Relaxed structures from a DFT study of one NO molecule in hydrogenated amorphous silicon carbonitride (SiCN:H) with 39% H (modelled as Si36N22C28H54)

They can include metastable forms, forms that only their symmetry keeps from distorting, and reference structures, such as a clean host or a free molecule. Many lattices were held, and may come from another functional. Learned potentials proposed many of the starting structures, and made any amorphous part.

A cell of the film with one added NO (28 C, 54 H, 23 N, 1 O and 36 Si atoms, net moment 1 μB), relaxed in r2SCAN+rVV10:
142
Lattice="11.2074 -0.1609 0 -0.1613 11.5685 -0.4409 -0.002 -0.445 11.0987" pbc="T T T"
C 5.533 8.318 -0.263
C 0.988 7.94 -0.2
Si 3.712 2.115 -0.014
N 8.12 6.807 0.147
H 0.077 8.484 0.09
N 3.321 3.801 0.23
N 6.541 10.907 0.217
C 5.61 2.354 0.357
Si 4.638 6.832 0.406
Si 7.441 5.273 0.589
N 5.685 5.436 0.702
H 1.513 7.605 0.689
H 10.072 10.507 0.68
H 6.323 0.265 0.775
N 9.063 10.485 0.797
Si 2.855 10.997 0.845
H 8.543 7.312 0.922
Si 5.796 9.612 1.001
Si 4.859 3.965 1.081
H 5.855 1.762 1.249
N 3.174 1.165 1.331
H 0.626 11.174 1.419
O 8.931 2.174 1.629
H 3.009 8.069 1.745
N 4.297 10.213 1.663
C 3.667 7.221 1.929
H 0.29 2.119 1.974
N 7.053 9.063 2.047
C 1.425 10.68 1.977
H 1.166 9.618 2.082
H 3.053 6.346 2.168
N 8.114 1.722 2.33
C 8.047 4.937 2.327
H 9.116 4.708 2.395
Si 8.552 9.844 2.358
H 0.487 4.694 2.554
H 6.872 8.236 2.612
H 10.461 11.147 2.586
H 9.536 8.775 2.697
C 4.244 3.599 2.78
H 7.498 4.129 2.824
H 4.273 7.472 2.797
Si 3.472 1.898 2.94
H 7.853 5.846 2.913
H 3.511 4.381 3.016
H 5.749 1.235 3.324
Si 4.476 10.708 3.335
Si 0.445 2.497 3.406
N 0.478 4.216 3.448
H 5.012 3.638 3.554
H 1.297 7.182 3.75
Si 1.598 11.358 3.726
C 4.799 0.947 3.793
H 5.787 7.432 3.85
N 8.492 10.838 3.898
C 1.996 1.711 4.108
H 3.886 6.082 4.15
H 9.445 2.216 4.267
N 5.827 10.065 4.294
N 2.99 10.495 4.253
Si 10.234 -0.025 4.378
N 10.324 1.714 4.378
H 7.182 1.898 4.688
C 1.355 6.799 4.779
N 0.238 11.096 4.834
H 5.178 4.673 4.934
Si 0.563 5.097 4.931
Si 5.747 8.441 4.945
H 9.425 5.706 4.979
Si 7.133 11.066 5.01
Si 3.173 6.764 5.228
H 8.201 8.184 5.293
H 0.794 7.509 5.402
Si 5.017 1.26 5.611
C 6.876 1.347 5.586
C 10.068 5.136 5.661
H 9.608 4.154 5.817
C 4.05 8.356 5.773
Si 2.237 2.511 5.857
C 7.334 7.933 5.923
Si 3.421 10.153 5.885
N 1.568 4.129 5.963
H 7.279 6.84 6.015
H 7.331 4.548 6.051
C 4.05 2.63 6.443
Si 4.904 4.36 6.354
H 9.558 1.912 6.594
H 10.078 5.655 6.626
N 4.698 -0.108 6.717
C 3.697 5.784 6.842
H 0.2 2.137 6.887
C 6.734 4.136 6.876
C 7.308 10.638 6.899
Si 0.759 -0.156 6.985
C 1.152 1.647 7.136
Si 7.249 2.33 7.125
C 2.082 10.399 7.155
H 1.642 9.409 7.309
Si 2.084 4.993 7.384
Si 4.207 7.485 7.399
H 10.154 9.694 7.423
C 8.997 1.859 7.533
Si 7.204 8.847 7.547
H 1.116 6.101 7.634
C 10.348 10.757 7.634
H 6.998 4.722 7.763
Si 5.873 -0.186 8.01
N 5.686 8.116 8.028
Si 8.851 0.099 8.212
Si 4.469 2.26 8.275
H 9.52 2.458 8.289
C 6.17 1.584 8.466
H 10.786 10.76 8.649
H 0.714 8.766 8.726
Si 1.598 2.239 8.827
N 2.049 3.938 8.776
N 3.28 8.101 8.778
Si 2.974 11.006 8.766
N 4.666 3.842 8.95
C 4.788 10.575 8.978
H 6.932 6.208 9.129
H 9.138 8.538 9.207
C 3.151 1.301 9.347
H 5.583 4.081 9.313
C 8.066 8.782 9.298
H 7.962 4.064 9.443
Si 4.817 8.766 9.366
H 3.292 6.595 9.65
Si 1.845 8.592 9.665
H 0.48 2.042 9.797
Si 3.31 4.304 9.906
C 8.388 0.411 10.045
Si 7.001 1.838 10.144
Si 7.21 7.293 10.104
H 5.174 -0.38 10.294
N 2.389 10.151 10.279
C 7.923 3.511 10.394
N 3.445 5.894 10.379
H 0.66 6.601 10.351
H 9.301 0.876 10.454
Si 8.031 10.336 10.504
H 8.983 3.288 10.596

A cell of the film with one added NO (28 C, 54 H, 23 N, 1 O and 36 Si atoms, net moment 1 μB), relaxed in r2SCAN+rVV10:
142
Lattice="11.2074 -0.1609 0 -0.1613 11.5685 -0.4409 -0.002 -0.445 11.0987" pbc="T T T"
C 5.537 8.325 -0.258
C 0.992 7.942 -0.197
Si 3.713 2.12 -0.015
H 0.082 8.489 0.095
N 3.318 3.806 0.232
N 8.123 6.809 0.152
N 6.547 10.93 0.238
C 5.605 2.357 0.348
Si 4.642 6.835 0.409
Si 7.445 5.271 0.578
H 6.268 0.268 0.716
N 5.691 5.439 0.706
H 1.517 7.607 0.691
H 10.071 10.578 0.685
N 9.061 10.54 0.804
Si 2.857 11.001 0.846
H 8.549 7.309 0.928
Si 5.801 9.623 1.004
Si 4.861 3.967 1.078
H 5.858 1.778 1.244
N 3.179 1.167 1.331
H 0.632 11.189 1.421
N 8.668 1.971 1.667
H 3.012 8.07 1.748
N 4.298 10.214 1.665
C 3.671 7.223 1.932
H 0.322 2.13 1.959
N 7.068 9.075 2.037
C 1.427 10.688 1.979
H 1.16 9.627 2.08
H 3.057 6.347 2.17
H 9.109 4.539 2.348
C 8.073 4.896 2.303
Si 8.563 9.861 2.361
O 7.904 1.707 2.509
H 0.521 4.695 2.551
H 6.899 8.235 2.586
H 10.46 11.111 2.595
H 9.547 8.785 2.675
C 4.252 3.599 2.779
H 7.439 4.178 2.835
H 4.277 7.473 2.8
Si 3.477 1.899 2.942
H 8.02 5.831 2.878
H 3.521 4.381 3.02
H 5.745 1.23 3.327
Si 4.476 10.707 3.337
Si 0.455 2.495 3.394
N 0.48 4.216 3.444
H 5.021 3.635 3.551
H 1.301 7.183 3.749
Si 1.603 11.362 3.728
C 4.797 0.945 3.798
H 5.798 7.432 3.849
N 8.496 10.837 3.907
C 2.001 1.714 4.109
H 9.449 2.191 4.208
H 3.89 6.081 4.151
N 5.83 10.065 4.293
N 2.99 10.491 4.254
Si 10.239 -0.028 4.378
N 10.333 1.709 4.361
H 7.176 1.907 4.702
C 1.358 6.798 4.778
N 0.244 11.099 4.837
H 5.177 4.671 4.935
Si 0.566 5.095 4.928
Si 5.753 8.441 4.944
H 9.428 5.706 4.977
Si 7.134 11.067 5.012
Si 3.176 6.764 5.228
H 8.206 8.186 5.3
H 0.796 7.508 5.401
Si 5.015 1.26 5.614
C 6.872 1.348 5.592
C 10.07 5.131 5.656
H 9.611 4.148 5.804
C 4.055 8.356 5.774
Si 2.238 2.513 5.857
C 7.338 7.935 5.928
Si 3.423 10.151 5.887
N 1.57 4.131 5.963
H 7.284 6.841 6.021
H 7.332 4.549 6.053
C 4.05 2.631 6.446
Si 4.905 4.36 6.355
H 9.552 1.914 6.583
H 10.078 5.644 6.625
N 4.698 -0.109 6.718
C 3.699 5.785 6.843
H 0.2 2.137 6.885
C 6.733 4.137 6.877
C 7.309 10.639 6.9
Si 0.762 -0.153 6.986
C 1.152 1.65 7.136
Si 7.248 2.331 7.128
C 2.083 10.399 7.157
H 1.641 9.411 7.311
Si 2.085 4.996 7.384
Si 4.21 7.486 7.4
H 10.156 9.695 7.421
C 8.998 1.86 7.526
H 1.118 6.105 7.633
Si 7.205 8.85 7.551
C 10.35 10.758 7.633
H 6.997 4.724 7.764
Si 5.873 -0.183 8.011
N 5.689 8.119 8.032
Si 8.853 0.101 8.205
Si 4.469 2.262 8.277
H 9.527 2.457 8.279
C 6.17 1.585 8.468
H 10.785 10.761 8.648
H 0.716 8.766 8.729
Si 1.597 2.242 8.827
N 2.05 3.942 8.777
N 3.282 8.102 8.779
Si 2.975 11.008 8.767
N 4.666 3.844 8.952
C 4.79 10.577 8.98
H 6.938 6.216 9.134
H 9.14 8.552 9.214
C 3.149 1.303 9.348
H 5.583 4.082 9.315
C 8.067 8.792 9.307
H 7.977 4.063 9.426
Si 4.819 8.768 9.369
H 3.298 6.599 9.652
Si 1.847 8.594 9.667
H 0.479 2.045 9.796
Si 3.31 4.308 9.908
C 8.389 0.419 10.037
Si 7.004 1.845 10.145
Si 7.213 7.3 10.111
H 5.166 -0.37 10.292
N 2.392 10.152 10.28
H 9.306 0.884 10.441
C 7.926 3.517 10.38
N 3.451 5.898 10.38
H 0.661 6.604 10.355
Si 8.027 10.353 10.505
H 8.983 3.286 10.596

A cell of the film with one added NO (28 C, 54 H, 23 N, 1 O and 36 Si atoms, net moment 1 μB), relaxed in r2SCAN+rVV10:
142
Lattice="11.2074 -0.1609 0 -0.1613 11.5685 -0.4409 -0.002 -0.445 11.0987" pbc="T T T"
C 0.995 7.976 -0.201
C 5.531 8.335 -0.242
Si 3.71 2.129 -0.007
H 0.091 8.531 0.093
N 3.303 3.813 0.245
N 8.094 6.802 0.221
N 6.52 10.948 0.238
C 5.605 2.379 0.355
Si 4.632 6.847 0.42
Si 7.42 5.24 0.564
N 5.671 5.448 0.715
H 1.532 7.651 0.683
H 10.053 10.671 0.706
H 6.261 0.292 0.753
N 9.046 10.596 0.82
Si 2.854 11.007 0.855
H 8.48 7.29 1.024
Si 5.794 9.637 1.015
Si 4.846 3.979 1.089
H 5.879 1.804 1.25
N 3.183 1.173 1.34
H 0.625 11.192 1.429
N 10.897 5.964 1.64
N 4.29 10.22 1.678
H 3.005 8.083 1.768
H 0.348 2.117 1.929
C 3.661 7.233 1.945
N 7.069 9.108 2.046
C 1.422 10.694 1.987
H 1.156 9.633 2.09
H 9.06 4.287 2.215
C 7.998 4.553 2.206
H 3.043 6.359 2.179
H 7.43 3.637 2.424
O 10.323 6.667 2.377
Si 8.558 9.912 2.368
H 0.997 4.61 2.59
H 6.911 8.27 2.603
H 10.456 11.089 2.609
H 9.548 8.863 2.696
C 4.253 3.603 2.792
H 4.27 7.476 2.813
Si 3.481 1.901 2.95
H 7.807 5.254 3.029
H 3.537 4.392 3.052
H 5.754 1.231 3.333
Si 4.474 10.712 3.349
Si 0.468 2.489 3.365
N 0.535 4.212 3.405
H 5.037 3.632 3.55
Si 1.599 11.369 3.737
C 4.802 0.951 3.804
H 1.319 7.2 3.76
H 5.808 7.446 3.863
N 8.483 10.881 3.918
H 9.426 2.185 4.05
C 2.002 1.714 4.113
H 3.906 6.096 4.165
N 10.31 1.735 4.293
N 5.831 10.077 4.308
N 2.986 10.499 4.264
Si 10.23 -0.004 4.373
H 7.181 1.912 4.695
C 1.374 6.795 4.78
N 0.232 11.133 4.845
H 5.171 4.679 4.937
Si 0.591 5.086 4.901
H 9.46 5.718 4.883
Si 5.76 8.454 4.96
Si 7.132 11.086 5.029
Si 3.186 6.774 5.241
H 8.213 8.203 5.318
H 0.796 7.485 5.41
Si 5.014 1.273 5.621
C 6.87 1.366 5.595
H 9.589 4.114 5.632
C 10.065 5.097 5.555
C 4.059 8.368 5.786
Si 2.236 2.522 5.863
C 7.346 7.952 5.947
Si 3.422 10.162 5.896
N 1.575 4.14 5.971
H 7.293 6.858 6.038
H 7.325 4.568 6.059
Si 4.9 4.371 6.357
C 4.046 2.642 6.451
H 10.04 5.559 6.55
H 9.54 1.92 6.575
N 4.698 -0.097 6.723
H 0.196 2.157 6.895
C 6.727 4.155 6.883
C 3.701 5.796 6.854
C 7.311 10.656 6.921
Si 0.755 -0.134 6.997
C 1.148 1.667 7.144
Si 7.245 2.35 7.131
C 2.079 10.416 7.161
H 1.636 9.428 7.314
Si 2.083 5.009 7.391
Si 4.216 7.497 7.411
H 10.151 9.719 7.449
C 8.996 1.878 7.526
H 1.112 6.115 7.636
Si 7.21 8.863 7.575
C 10.348 10.782 7.655
H 6.982 4.746 7.769
Si 5.87 -0.171 8.018
N 5.693 8.126 8.047
Si 8.852 0.128 8.229
Si 4.463 2.277 8.283
H 9.533 2.485 8.265
C 6.162 1.598 8.465
H 0.717 8.785 8.721
H 10.791 10.789 8.667
Si 1.593 2.258 8.836
N 2.044 3.956 8.785
N 3.284 8.116 8.786
Si 2.973 11.024 8.773
N 4.657 3.853 8.969
C 4.785 10.589 8.985
H 6.967 6.234 9.165
H 5.577 4.098 9.323
H 9.14 8.583 9.251
C 8.064 8.811 9.342
C 3.146 1.317 9.354
H 7.962 4.07 9.367
Si 4.821 8.78 9.38
H 3.283 6.611 9.663
Si 1.848 8.616 9.659
H 0.475 2.057 9.804
Si 3.3 4.32 9.921
C 8.379 0.455 10.062
Si 6.989 1.866 10.135
Si 7.219 7.311 10.157
H 5.167 -0.361 10.297
C 7.904 3.539 10.326
N 2.388 10.169 10.284
N 3.438 5.911 10.392
H 0.659 6.633 10.363
H 9.285 0.921 10.492
Si 8.013 10.39 10.527
H 8.959 3.316 10.56

A cell of the film with one added NO (28 C, 54 H, 23 N, 1 O and 36 Si atoms, net moment 1 μB), relaxed in r2SCAN+rVV10:
142
Lattice="11.2074 -0.1609 0 -0.1613 11.5685 -0.4409 -0.002 -0.445 11.0987" pbc="T T T"
C 5.541 8.324 -0.252
C 1.001 7.957 -0.202
Si 3.721 2.118 -0.02
H 0.097 8.513 0.091
N 3.318 3.801 0.23
N 8.104 6.792 0.202
N 6.523 10.938 0.218
C 5.617 2.368 0.342
Si 4.643 6.834 0.411
Si 7.432 5.229 0.542
H 6.265 0.283 0.74
N 5.686 5.435 0.705
H 1.527 7.627 0.688
H 10.054 10.747 0.699
N 9.051 10.624 0.804
Si 2.862 10.999 0.843
H 8.476 7.28 1.013
Si 5.803 9.628 1.002
Si 4.858 3.967 1.078
H 5.893 1.792 1.236
N 3.19 1.165 1.327
H 0.632 11.183 1.416
N 4.299 10.209 1.668
H 3.015 8.068 1.755
H 0.336 2.166 1.924
C 3.672 7.218 1.936
N 7.091 9.11 2.028
C 1.429 10.688 1.977
H 1.167 9.627 2.08
H 9.125 4.375 2.186
C 8.041 4.531 2.168
H 3.055 6.344 2.172
O 10.627 6.584 2.189
H 7.568 3.552 2.332
Si 8.559 9.947 2.346
H 0.573 4.717 2.553
H 6.946 8.275 2.593
H 10.457 11.072 2.6
H 9.575 8.892 2.662
C 4.259 3.596 2.778
H 4.281 7.465 2.803
Si 3.484 1.898 2.936
H 3.531 4.379 3.027
H 7.767 5.173 3.014
N 9.85 7.008 2.962
H 5.755 1.227 3.319
Si 4.479 10.705 3.337
Si 0.469 2.511 3.366
N 0.516 4.227 3.439
H 5.038 3.631 3.541
Si 1.605 11.368 3.725
C 4.804 0.943 3.791
H 1.319 7.201 3.781
H 5.817 7.438 3.848
N 8.491 10.873 3.909
C 2.003 1.717 4.099
H 9.434 2.181 4.066
H 3.891 6.086 4.155
N 10.317 1.72 4.287
N 5.838 10.066 4.293
N 2.991 10.495 4.253
Si 10.24 -0.013 4.367
H 7.187 1.899 4.679
C 1.37 6.805 4.804
N 0.24 11.122 4.834
H 5.174 4.675 4.924
Si 0.58 5.099 4.929
Si 5.766 8.443 4.948
H 9.412 5.669 5.016
Si 7.133 11.075 5.019
Si 3.186 6.766 5.239
H 8.219 8.186 5.306
H 0.805 7.506 5.433
Si 5.019 1.264 5.607
C 6.875 1.355 5.58
C 10.081 5.09 5.664
H 9.65 4.091 5.789
C 4.067 8.359 5.776
Si 2.242 2.518 5.851
C 7.351 7.94 5.936
Si 3.427 10.152 5.884
N 1.584 4.135 5.964
H 7.332 4.551 6.035
H 7.295 6.847 6.029
Si 4.908 4.363 6.345
C 4.053 2.633 6.438
H 9.546 1.905 6.557
H 10.089 5.576 6.647
N 4.704 -0.107 6.709
C 3.713 5.787 6.848
H 0.204 2.147 6.884
C 6.736 4.144 6.863
C 7.317 10.645 6.908
Si 0.764 -0.144 6.986
C 1.156 1.657 7.132
Si 7.252 2.339 7.115
C 2.085 10.404 7.151
H 1.643 9.416 7.305
Si 2.096 4.999 7.386
Si 4.224 7.487 7.403
H 10.158 9.708 7.432
C 9.003 1.866 7.508
H 1.129 6.107 7.637
Si 7.216 8.852 7.563
C 10.354 10.771 7.64
H 6.996 4.739 7.745
Si 5.875 -0.182 8.005
N 5.701 8.117 8.038
Si 8.859 0.118 8.212
H 9.541 2.473 8.245
Si 4.47 2.266 8.268
C 6.169 1.587 8.449
H 0.726 8.769 8.717
H 10.795 10.775 8.653
Si 1.603 2.246 8.824
N 2.056 3.944 8.777
N 3.292 8.105 8.778
Si 2.978 11.01 8.763
N 4.67 3.842 8.953
C 4.791 10.578 8.972
H 6.978 6.227 9.148
H 9.148 8.577 9.24
C 3.155 1.304 9.342
H 5.59 4.085 9.306
H 7.962 4.062 9.339
C 8.072 8.805 9.331
Si 4.827 8.77 9.371
H 3.296 6.6 9.653
Si 1.854 8.597 9.659
H 0.484 2.047 9.791
Si 3.315 4.308 9.909
C 8.385 0.449 10.043
Si 6.996 1.859 10.118
Si 7.228 7.302 10.143
H 5.171 -0.368 10.283
C 7.91 3.532 10.299
N 2.396 10.156 10.275
N 3.453 5.898 10.38
H 0.659 6.615 10.366
H 9.292 0.912 10.474
H 8.967 3.308 10.526
Si 8.014 10.386 10.505

A cell of the film with one added NO (28 C, 54 H, 23 N, 1 O and 36 Si atoms, net moment 1 μB), relaxed in r2SCAN+rVV10:
142
Lattice="11.2074 -0.1609 0 -0.1613 11.5685 -0.4409 -0.002 -0.445 11.0987" pbc="T T T"
C 0.973 7.949 -0.186
C 5.525 8.328 -0.238
Si 3.719 2.121 -0.01
H 0.067 8.5 0.109
N 3.319 3.805 0.238
N 8.108 6.812 0.21
N 6.497 10.947 0.215
C 5.617 2.373 0.352
Si 4.636 6.836 0.426
Si 7.437 5.252 0.563
H 6.246 0.293 0.749
N 5.687 5.442 0.716
H 1.499 7.611 0.702
H 10.029 10.796 0.698
N 9.027 10.666 0.802
Si 2.848 11.004 0.853
H 8.531 7.291 1.002
Si 5.783 9.638 1.006
Si 4.859 3.972 1.085
H 5.896 1.802 1.248
N 3.188 1.169 1.336
H 0.624 11.208 1.426
N 4.281 10.212 1.678
H 2.992 8.061 1.751
H 0.356 2.161 1.912
C 3.658 7.222 1.947
N 7.072 9.128 2.03
C 1.415 10.703 1.985
H 1.139 9.644 2.084
H 9.174 4.605 2.246
C 8.079 4.651 2.212
H 3.051 6.345 2.194
Si 8.542 9.962 2.331
H 7.701 3.639 2.423
H 0.553 4.717 2.542
H 6.931 8.299 2.605
H 9.556 8.876 2.561
H 10.44 11.021 2.609
C 4.261 3.6 2.786
H 4.261 7.49 2.812
Si 3.485 1.902 2.944
H 3.532 4.381 3.035
H 7.736 5.305 3.024
H 5.754 1.222 3.331
Si 4.469 10.705 3.347
Si 0.472 2.506 3.356
N 0.518 4.223 3.428
H 5.04 3.635 3.549
C 4.801 0.942 3.8
H 1.324 7.205 3.788
H 5.8 7.452 3.85
N 9.936 7.669 3.879
N 8.488 10.848 3.916
H 9.428 2.169 4.025
C 2.003 1.722 4.104
Si 1.762 -0.19 4.173
H 3.987 6.088 4.166
N 10.308 1.707 4.256
N 5.824 10.063 4.304
N 2.981 10.498 4.261
Si 10.232 -0.024 4.365
H 7.182 1.891 4.688
C 1.423 6.765 4.79
N 0.237 11.144 4.838
H 5.19 4.649 4.942
Si 0.593 5.087 4.92
H 9.376 5.49 4.937
O 10.206 8.265 4.858
Si 5.738 8.442 4.963
Si 7.125 11.062 5.028
Si 3.226 6.74 5.229
H 8.144 8.153 5.339
H 0.91 7.455 5.468
Si 5.015 1.258 5.618
C 6.873 1.344 5.588
C 10.089 5.067 5.653
C 4.044 8.357 5.787
Si 2.243 2.513 5.858
H 9.741 4.062 5.914
Si 3.41 10.149 5.894
N 1.586 4.127 5.965
C 7.285 7.921 5.967
H 7.342 4.55 6.062
H 7.214 6.829 6.068
C 4.053 2.627 6.45
Si 4.915 4.353 6.364
H 9.539 1.892 6.555
H 10.057 5.68 6.562
N 4.692 -0.112 6.72
H 0.202 2.153 6.891
C 6.742 4.135 6.884
C 3.719 5.779 6.852
C 7.303 10.637 6.917
Si 0.752 -0.14 6.993
C 1.152 1.659 7.142
Si 7.249 2.329 7.123
C 2.069 10.405 7.161
H 1.624 9.417 7.316
Si 2.097 4.996 7.384
Si 4.203 7.487 7.415
H 10.147 9.703 7.416
C 9 1.855 7.509
H 1.13 6.105 7.63
Si 7.185 8.848 7.578
C 10.342 10.763 7.64
H 7.001 4.718 7.774
Si 5.862 -0.186 8.017
N 5.672 8.117 8.061
Si 8.849 0.11 8.215
H 9.543 2.459 8.246
Si 4.465 2.263 8.279
C 6.164 1.584 8.46
H 0.7 8.773 8.737
H 10.782 10.756 8.654
Si 1.599 2.251 8.833
N 2.055 3.947 8.781
N 3.265 8.101 8.792
Si 2.961 11.01 8.772
N 4.668 3.841 8.962
C 4.771 10.577 8.983
H 6.961 6.231 9.171
H 9.126 8.588 9.243
H 5.588 4.082 9.317
C 8.05 8.812 9.339
C 3.148 1.306 9.354
H 7.989 4.068 9.375
Si 4.8 8.769 9.388
H 3.283 6.603 9.671
Si 1.83 8.597 9.677
H 0.478 2.055 9.799
Si 3.313 4.31 9.916
C 8.376 0.455 10.043
Si 6.994 1.864 10.127
Si 7.214 7.313 10.157
H 5.15 -0.368 10.292
C 7.916 3.535 10.332
N 2.379 10.156 10.288
N 3.448 5.898 10.393
H 0.637 6.613 10.367
H 9.287 0.906 10.476
Si 7.99 10.398 10.503
H 8.966 3.296 10.572

A cell of the film with one added NO (28 C, 54 H, 23 N, 1 O and 36 Si atoms, net moment 1 μB), relaxed in r2SCAN+rVV10:
142
Lattice="11.2074 -0.1609 0 -0.1613 11.5685 -0.4409 -0.002 -0.445 11.0987" pbc="T T T"
C 0.994 7.965 -0.172
C 5.543 8.339 -0.228
Si 3.719 2.133 0.001
H 0.089 8.518 0.12
N 8.114 6.799 0.208
N 6.513 10.958 0.233
N 3.319 3.817 0.255
C 5.617 2.382 0.358
Si 4.647 6.848 0.431
Si 7.438 5.241 0.551
N 5.693 5.449 0.719
H 1.515 7.633 0.719
H 10.044 10.836 0.711
H 6.251 0.301 0.755
N 9.043 10.693 0.813
Si 2.858 11.014 0.865
H 8.632 7.243 0.962
Si 5.803 9.645 1.022
Si 4.864 3.982 1.095
N 3.187 1.18 1.347
H 5.896 1.809 1.252
H 0.625 11.18 1.43
N 4.297 10.223 1.689
H 3.019 8.077 1.778
H 0.306 2.217 1.962
C 3.676 7.227 1.957
N 7.107 9.138 2.039
C 1.426 10.698 1.997
H 1.172 9.635 2.109
C 8.057 4.533 2.167
H 9.149 4.455 2.209
H 3.057 6.352 2.188
H 7.656 3.515 2.279
Si 8.559 10.003 2.347
H 0.57 4.773 2.621
H 6.982 8.29 2.59
H 9.63 8.981 2.614
H 10.46 11.165 2.612
N 10.092 7.245 2.67
C 4.269 3.61 2.798
H 4.283 7.468 2.826
Si 3.478 1.917 2.955
H 7.718 5.121 3.027
H 3.551 4.4 3.054
H 5.746 1.244 3.337
Si 0.449 2.554 3.406
Si 4.472 10.721 3.358
N 0.458 4.273 3.498
H 5.052 3.634 3.556
O 9.626 6.785 3.65
C 4.797 0.959 3.811
H 1.264 7.205 3.829
H 5.812 7.451 3.866
N 8.492 10.897 3.923
C 1.992 1.744 4.114
Si 1.757 -0.179 4.181
H 9.429 2.245 4.168
H 3.851 6.096 4.176
N 10.311 1.765 4.349
N 5.834 10.08 4.309
N 2.982 10.517 4.272
Si 10.236 0.031 4.394
H 7.18 1.913 4.693
H 5.161 4.697 4.942
C 1.336 6.821 4.858
N 0.232 11.144 4.851
Si 0.55 5.112 5.008
Si 5.757 8.456 4.965
Si 7.128 11.089 5.036
H 9.291 4.787 5.155
Si 3.162 6.781 5.267
H 8.209 8.217 5.329
H 0.786 7.533 5.485
Si 5.015 1.278 5.627
C 6.872 1.369 5.596
C 4.056 8.374 5.794
Si 2.246 2.531 5.871
C 10.09 5.033 5.862
Si 3.418 10.168 5.903
N 1.61 4.149 5.985
H 7.3 6.863 6.037
C 7.344 7.958 5.955
H 7.322 4.568 6.054
H 9.869 6.025 6.269
Si 4.9 4.381 6.363
C 4.053 2.646 6.458
H 9.545 1.94 6.58
N 4.698 -0.094 6.727
H 10.042 4.313 6.685
H 0.204 2.163 6.901
C 6.727 4.159 6.882
C 3.708 5.806 6.875
C 7.311 10.659 6.923
Si 0.758 -0.128 7.005
Si 7.246 2.355 7.131
C 1.156 1.673 7.152
C 2.078 10.419 7.172
H 1.635 9.431 7.328
Si 2.099 5.01 7.413
Si 4.218 7.506 7.424
H 10.152 9.723 7.446
C 8.997 1.882 7.527
Si 7.209 8.868 7.582
H 1.113 6.106 7.651
C 10.348 10.786 7.656
H 6.989 4.756 7.763
Si 5.868 -0.168 8.022
N 5.694 8.137 8.058
Si 8.853 0.133 8.224
Si 4.466 2.28 8.288
H 9.527 2.479 8.278
C 6.163 1.6 8.463
H 0.721 8.779 8.745
H 10.786 10.79 8.67
Si 1.6 2.26 8.846
N 2.053 3.957 8.805
N 3.288 8.12 8.804
Si 2.972 11.023 8.784
N 4.667 3.854 8.975
C 4.786 10.593 8.992
H 6.958 6.251 9.17
H 5.588 4.101 9.322
H 7.957 4.075 9.347
H 9.145 8.602 9.257
C 3.152 1.318 9.363
Si 4.824 8.785 9.395
C 8.068 8.824 9.351
H 3.299 6.614 9.674
Si 1.85 8.608 9.688
H 0.479 2.058 9.811
Si 3.315 4.322 9.933
C 8.376 0.469 10.051
Si 6.991 1.874 10.129
Si 7.231 7.319 10.166
H 5.165 -0.349 10.299
C 7.906 3.544 10.305
N 2.391 10.17 10.298
N 3.455 5.913 10.402
H 0.657 6.625 10.385
H 9.283 0.928 10.485
H 8.963 3.319 10.53
Si 8.003 10.414 10.515
